Relaxed crystal structures

LiCaSbO4 (P2/m), relaxed in r2SCAN:
{"group": "P2/m", "cell": {"a": 5.955, "b": 3.157, "c": 5.162, "beta": 112.18}, "sites": [["Sb", "1a", 0, 0, 0], ["Ca", "1e", 0.5, 0.5, 0], ["Li", "1f", 0, 0.5, 0.5], ["O", "2m", 0.2057, 0, 0.7846], ["O", "2n", 0.1975, 0.5, 0.2302]]}

LiCaSbO4 (P2/c), relaxed in r2SCAN:
{"group": "P2/c", "cell": {"a": 5.405, "b": 6.76, "c": 5.492, "beta": 113.63}, "sites": [["Sb", "2e", 0, 0.1201, 0.25], ["Ca", "2e", 0, 0.6106, 0.25], ["Li", "2f", 0.5, 0.147, -0.25], ["O", "4g", 0.2169, 0.0904, 0.0115], ["O", "4g", 0.2217, 0.6775, 0.9861]]}

NaCaSbO4 (P2/c), relaxed in r2SCAN:
{"group": "P2/c", "cell": {"a": 6.091, "b": 6.698, "c": 5.476, "beta": 98.47}, "sites": [["Sb", "2e", 0, 0.1204, 0.25], ["Ca", "2e", 0, 0.6179, 0.25], ["Na", "2f", 0.5, 0.225, 0.25], ["O", "4g", 0.175, 0.0983, 0.9613], ["O", "4g", 0.1894, 0.6698, 0.9121]]}

NaCaSbO4 (P2/m), relaxed in r2SCAN:
{"group": "P2/m", "cell": {"a": 5.694, "b": 3.189, "c": 9.796, "beta": 90.1}, "sites": [["Sb", "1a", 0, 0, 0], ["Sb", "1g", 0.5, 0, 0.5], ["Na", "2n", 0.0634, 0.5, 0.3245], ["Ca", "2n", 0.5658, 0.5, 0.1924], ["O", "2n", 0.222, 0.5, 0.048], ["O", "2n", 0.7102, 0.5, 0.4439], ["O", "2m", 0.369, 0, 0.3176], ["O", "2m", 0.8596, 0, 0.178]]}

LiCaSbO4 (P2/m), relaxed in r2SCAN:
{"group": "P2/m", "cell": {"a": 5.381, "b": 3.146, "c": 9.851, "beta": 88.73}, "sites": [["Sb", "1a", 0, 0, 0], ["Sb", "1g", 0.5, 0, 0.5], ["Li", "2n", 0.0488, 0.5, 0.3263], ["Ca", "2n", 0.5538, 0.5, 0.1971], ["O", "2n", 0.2338, 0.5, 0.0416], ["O", "2n", 0.7143, 0.5, 0.4304], ["O", "2m", 0.3279, 0, 0.3283], ["O", "2m", 0.8633, 0, 0.1819]]}

NaCaSbO4 (P21), relaxed in r2SCAN:
{"group": "P2_1", "cell": {"a": 6.539, "b": 5.48, "c": 5.537, "beta": 113.49}, "sites": [["Sb", "2a", 0.0014, 0, 0.7552], ["Na", "2a", 0.3185, 0.5121, 0.926], ["Ca", "2a", 0.6869, 0.4929, 0.5465], ["O", "2a", 0.0611, 0.1958, 0.0821], ["O", "2a", 0.9441, 0.7995, 0.4268], ["O", "2a", 0.3141, 0.9331, 0.8737], ["O", "2a", 0.6831, 0.0739, 0.6171]]}
